Relaxed point defects in SrGd2O4 (Pnma)

Each is one defect in a periodic cell, named by the atoms that it adds and removes. Nearby atoms may have rearranged, and its site needn't be the most stable one. Unless it was free, the lattice is the bulk crystal's, which may come from another functional.

One interstitial Br atom (BrGd24O48Sr12, net moment 1 μB), relaxed in r2SCAN with the lattice free:
85
Lattice="10.2196 0.0068 -0.0239 10.2264 10.4469 -0.0199 20.4112 0.0181 12.1492" pbc="T T T"
O 13.981 6.02 0.218
O 14.078 9.596 0.22
O 3.751 2.607 0.278
O 18.441 9.642 0.538
O 10.981 2.608 0.96
O 10.945 6.05 0.984
O 21.262 9.58 0.969
Gd 16.181 5.898 1.094
Gd 16.279 9.736 1.099
Gd 9.445 0.87 1.382
Gd 5.829 2.586 1.405
Gd 9.413 4.315 1.371
Gd 19.503 7.834 1.374
Sr 12.842 0.823 1.813
Sr 12.806 4.323 1.813
Sr 12.559 7.791 1.838
O 18.221 6.028 2.102
O 7.997 2.58 2.176
O 5.243 0.81 2.635
O 15.445 4.38 2.624
O 18.153 9.492 2.639
Br 15.323 7.833 2.806
O 20.595 7.815 3.411
O 10.265 0.882 3.511
O 10.236 4.316 3.505
O 13.124 2.597 3.926
O 13.051 6.058 4.035
O 23.273 9.598 4.029
Sr 17.855 4.352 4.236
Sr 17.859 0.904 4.297
Sr 17.753 7.848 4.523
Gd 14.495 0.833 4.747
Gd 14.484 4.368 4.746
Gd 21.113 6.059 4.714
Gd 21.102 9.585 4.713
Gd 10.969 2.597 4.762
O 16.039 2.609 5.146
Gd 24.239 7.833 5.186
O 15.897 6.145 5.291
O 26.111 9.498 5.291
O 19.076 2.613 5.848
O 19.07 6.11 5.86
O 29.296 9.551 5.876
O 21.647 0.866 6.347
O 21.66 4.342 6.333
O 21.861 7.826 6.266
O 24.705 4.342 7.04
O 14.488 0.871 7.071
O 24.659 7.837 7.324
Gd 19.594 4.335 7.437
Gd 19.598 0.881 7.463
Gd 16.061 2.608 7.46
Gd 26.272 6.071 7.514
Gd 29.846 7.828 7.459
Gd 26.288 9.591 7.532
Sr 22.902 2.61 7.879
Sr 22.862 6.034 7.981
Sr 22.857 9.618 7.986
O 27.712 7.813 8.248
O 17.439 0.884 8.278
O 27.66 4.347 8.26
O 20.275 2.623 8.694
O 30.507 6.083 8.681
O 30.47 9.566 8.709
O 25.29 2.61 9.478
O 25.367 6.063 9.584
O 35.653 9.591 9.598
O 22.524 0.843 9.981
O 22.556 4.35 9.952
O 32.752 7.855 10.024
Sr 28.023 2.606 10.342
Sr 28.086 6.082 10.285
Sr 28.087 9.561 10.335
Gd 24.668 0.89 10.782
Gd 21.192 2.612 10.803
Gd 24.669 4.319 10.768
Gd 31.422 6.092 10.834
Gd 34.917 7.835 10.807
Gd 31.378 9.573 10.839
O 19.682 0.958 11.164
O 29.849 4.359 11.203
O 29.89 7.744 11.171
O 26.706 1.048 11.849
O 26.811 4.274 11.854
O 36.976 7.723 11.866
